Relaxed crystal structures

NaFeSn2O6 (Pm), relaxed in r2SCAN+U:
{"group": "Pm", "cell": {"a": 9.562, "b": 3.108, "c": 9.526, "beta": 119.83}, "sites": [["Na", "1a", 0.6667, 0, 0.3333], ["Na", "1b", 0.3466, 0.5, 0.6692], ["Fe", "1a", 0.3612, 0, 0.0273], ["Fe", "1b", 0.3594, 0.5, 0.356], ["Sn", "1a", 0.0075, 0, 0.3542], ["Sn", "1b", 0.648, 0.5, -0.001], ["Sn", "1a", 0.6581, 0, 0.6498], ["Sn", "1b", 0.0279, 0.5, 0.6746], ["O", "1a", 0.3413, 0, 0.219], ["O", "1b", 0.1295, 0.5, 0.3282], ["O", "1a", 0.8079, 0, 0.1248], ["O", "1b", 0.7006, 0.5, 0.8091], ["O", "1a", 0.8987, 0, 0.6942], ["O", "1b", 0.2201, 0.5, 0.898], ["O", "1b", 0.53, 0.5, 0.1279], ["O", "1a", 0.411, 0, 0.5261], ["O", "1b", 0.8932, 0.5, 0.4116], ["O", "1a", 0.4935, 0, 0.8805], ["O", "1b", 0.6198, 0.5, 0.4907], ["O", "1a", 0.1361, 0, 0.6111]]}

NaPb2FeO6 (Pm), relaxed in r2SCAN+U:
{"group": "Pm", "cell": {"a": 9.817, "b": 3.231, "c": 9.762, "beta": 119.36}, "sites": [["Na", "1a", 0.6667, 0, 0.3333], ["Na", "1b", 0.3448, 0.5, 0.6679], ["Fe", "1a", 0.3562, 0, 0.0324], ["Fe", "1b", 0.3535, 0.5, 0.3477], ["Pb", "1a", 0.0112, 0, 0.3541], ["Pb", "1b", 0.6371, 0.5, 1.0027], ["Pb", "1a", 0.6425, 0, 0.6411], ["Pb", "1b", 0.0289, 0.5, 0.6826], ["O", "1a", 0.3353, 0, 0.2186], ["O", "1b", 0.1321, 0.5, 0.3181], ["O", "1a", 0.8003, 0, 0.1246], ["O", "1b", 0.6807, 0.5, 0.8022], ["O", "1a", 0.8881, 0, 0.6909], ["O", "1b", 0.2224, 0.5, 0.9123], ["O", "1b", 0.5169, 0.5, 0.1351], ["O", "1a", 0.3924, 0, 0.5131], ["O", "1b", 0.8911, 0.5, 0.4117], ["O", "1a", 0.4725, 0, 0.8843], ["O", "1b", 0.6003, 0.5, 0.4733], ["O", "1a", 0.1424, 0, 0.6168]]}

CsPb2FeO6 (Pm), relaxed in r2SCAN+U:
{"group": "Pm", "cell": {"a": 5.607, "b": 9.728, "c": 7.546, "beta": 105.3}, "sites": [["Cs", "1a", 0.333, 0, 0.5], ["Cs", "1b", 0.8763, 0.5, 0.5046], ["Fe", "2c", 0.0348, 0.1571, -0.0039], ["Pb", "1b", 0.0406, 0.5, 0.0181], ["Pb", "1a", 0.5438, 0, 0.0184], ["Pb", "2c", 0.5331, 0.3272, -0.0039], ["O", "1a", 0.9392, 0, 0.1431], ["O", "1a", 0.1475, 0, 0.8637], ["O", "2c", 0.4018, 0.167, 0.1517], ["O", "2c", 0.6665, 0.1618, 0.8566], ["O", "1b", 0.4359, 0.5, 0.158], ["O", "1b", 0.6472, 0.5, 0.8467], ["O", "2c", 0.9221, 0.3249, 0.151], ["O", "2c", 0.1408, 0.3278, 0.8596]]}

KPb2FeO6 (Pm), relaxed in r2SCAN+U:
{"group": "Pm", "cell": {"a": 5.591, "b": 9.705, "c": 6.874, "beta": 107.4}, "sites": [["K", "1a", 0.333, 0, 0.5], ["K", "1b", 0.8627, 0.5, 0.5028], ["Fe", "2c", 0.0312, 0.1572, -0.0115], ["Pb", "1b", 0.0412, 0.5, 0.0259], ["Pb", "1a", 0.5473, 0, 0.029], ["Pb", "2c", 0.5273, 0.3271, -0.0134], ["O", "1a", 0.9492, 0, 0.1562], ["O", "1a", 0.1416, 0, 0.8464], ["O", "2c", 0.4033, 0.1683, 0.1655], ["O", "2c", 0.6548, 0.159, 0.8386], ["O", "1b", 0.4451, 0.5, 0.1706], ["O", "1b", 0.6391, 0.5, 0.8242], ["O", "2c", 0.9226, 0.3252, 0.1662], ["O", "2c", 0.1266, 0.3298, 0.8411]]}

FrPb2FeO6 (Pm), relaxed in r2SCAN+U:
{"group": "Pm", "cell": {"a": 5.609, "b": 9.734, "c": 7.691, "beta": 104.88}, "sites": [["Fr", "1a", 0.333, 0, 0.5], ["Fr", "1b", 0.8812, 0.5, 0.5051], ["Fe", "2c", 0.0349, 0.1571, -0.0027], ["Pb", "1b", 0.0401, 0.5, 0.0172], ["Pb", "1a", 0.5428, 0, 0.0171], ["Pb", "2c", 0.5335, 0.3272, -0.0023], ["O", "1a", 0.9368, 0, 0.1406], ["O", "1a", 0.1482, 0, 0.8673], ["O", "2c", 0.4007, 0.1667, 0.1492], ["O", "2c", 0.6682, 0.1623, 0.8602], ["O", "1b", 0.4337, 0.5, 0.1557], ["O", "1b", 0.6482, 0.5, 0.8509], ["O", "2c", 0.9214, 0.3249, 0.1483], ["O", "2c", 0.1428, 0.3276, 0.8633]]}

FrFeSn2O6 (P2/m), relaxed in r2SCAN+U:
{"group": "P2/m", "cell": {"a": 5.414, "b": 9.387, "c": 7.602, "beta": 103.18}, "sites": [["Fr", "1c", 0, 0, 0.5], ["Fr", "1h", 0.5, 0.5, 0.5], ["Fe", "2i", 0, 0.1605, 0], ["Sn", "1b", 0, 0.5, 0], ["Sn", "1d", 0.5, 0, 0], ["Sn", "2j", 0.5, 0.3288, 0], ["O", "2m", 0.208, 0, 0.1358], ["O", "4o", 0.7144, 0.1659, 0.1408], ["O", "2n", 0.7087, 0.5, 0.1427], ["O", "4o", 0.2116, 0.3337, 0.1377]]}

FrFeSn2O6 (P2/c), relaxed in r2SCAN+U:
{"group": "P2/c", "cell": {"a": 7.553, "b": 9.384, "c": 5.412, "beta": 102.07}, "sites": [["Fr", "2f", 0.5, 0.2257, 0.25], ["Fe", "2e", 0, 0.0761, 0.25], ["Sn", "2e", 0, 0.4131, 0.25], ["Sn", "2e", 0, 0.758, 0.25], ["O", "4g", 0.139, 0.0815, 0.9621], ["O", "4g", 0.1406, 0.4164, 0.9558], ["O", "4g", 0.1398, 0.7502, 0.9574]]}

FrFeSn2O6 (P-1), relaxed in r2SCAN+U:
{"group": "P-1", "cell": {"a": 5.407, "b": 9.394, "c": 7.553, "alpha": 101.27, "beta": 95.49, "gamma": 89.95}, "sites": [["Fr", "2i", 0.0917, 0.2429, 0.4942], ["Fe", "2i", -0.002, 0.1586, -0.0091], ["Sn", "1c", 0, 0.5, 0], ["Sn", "1d", 0.5, 0, 0], ["Sn", "2i", 0.5011, 0.3302, 0.0039], ["O", "2i", 0.1831, 0.0234, 0.1367], ["O", "2i", 0.6895, 0.1877, 0.1409], ["O", "2i", 0.6871, 0.8551, 0.1416], ["O", "2i", 0.6834, 0.5236, 0.143], ["O", "2i", 0.1834, 0.3542, 0.1377], ["O", "2i", 0.1857, 0.6888, 0.1383]]}

FrFeSn2O6 (P-1), relaxed in r2SCAN+U:
{"group": "P-1", "cell": {"a": 6.254, "b": 9.39, "c": 7.546, "alpha": 101.05, "beta": 100.42, "gamma": 59.9}, "sites": [["Fr", "2i", 0.0636, 0.2262, 0.4928], ["Fe", "2i", -0.0021, 0.1604, -0.0102], ["Sn", "1c", 0, 0.5, 0], ["Sn", "1e", 0.5, 0.5, 0], ["Sn", "2i", 0.5048, 0.1637, 0.0028], ["O", "2i", 0.1826, 0.9632, 0.1367], ["O", "2i", 0.1847, 0.2914, 0.136], ["O", "2i", 0.1859, 0.6258, 0.1397], ["O", "2i", 0.6867, 0.9581, 0.1441], ["O", "2i", 0.6886, 0.292, 0.1366], ["O", "2i", 0.686, 0.6277, 0.1447]]}

FrFeSn2O6 (P-1), relaxed in r2SCAN:
{"group": "P-1", "cell": {"a": 5.399, "b": 9.398, "c": 7.543, "alpha": 101.3, "beta": 95.57, "gamma": 89.91}, "sites": [["Fr", "2i", 0.0907, 0.2437, 0.4925], ["Fe", "2i", -0.0034, 0.1574, -0.0129], ["Sn", "1c", 0, 0.5, 0], ["Sn", "1d", 0.5, 0, 0], ["Sn", "2i", 0.5007, 0.3304, 0.0047], ["O", "2i", 0.182, 0.0232, 0.1362], ["O", "2i", 0.6898, 0.1872, 0.1406], ["O", "2i", 0.6887, 0.8552, 0.1414], ["O", "2i", 0.6835, 0.5238, 0.1435], ["O", "2i", 0.1835, 0.3548, 0.1382], ["O", "2i", 0.1862, 0.6891, 0.1382]]}

FrFeSn2O6 (Cm), relaxed in r2SCAN+U:
{"group": "Cm", "cell": {"a": 5.414, "b": 9.375, "c": 7.582, "beta": 103.16}, "sites": [["Fr", "2a", 0.165, 0, 0.495], ["Fe", "2a", 1.002, 0, 0.9883], ["Sn", "4b", 0.007, 0.3331, 0.0007], ["O", "2a", 0.379, 0, 0.1371], ["O", "4b", 0.8858, 0.1643, 0.1369], ["O", "2a", 0.6274, 0, 0.8579], ["O", "4b", 0.128, 0.1659, 0.8584]]}

FrFeSn2O6 (P-31m), relaxed in r2SCAN+U:
{"group": "P-31m", "cell": {"a": 5.412, "c": 7.399}, "sites": [["Fr", "1b", 0, 0, 0.5], ["Fe", "1a", 0, 0, 0], ["Sn", "2c", "1/3", "2/3", 0], ["O", "6k", 0.3303, 0, 0.1391]]}
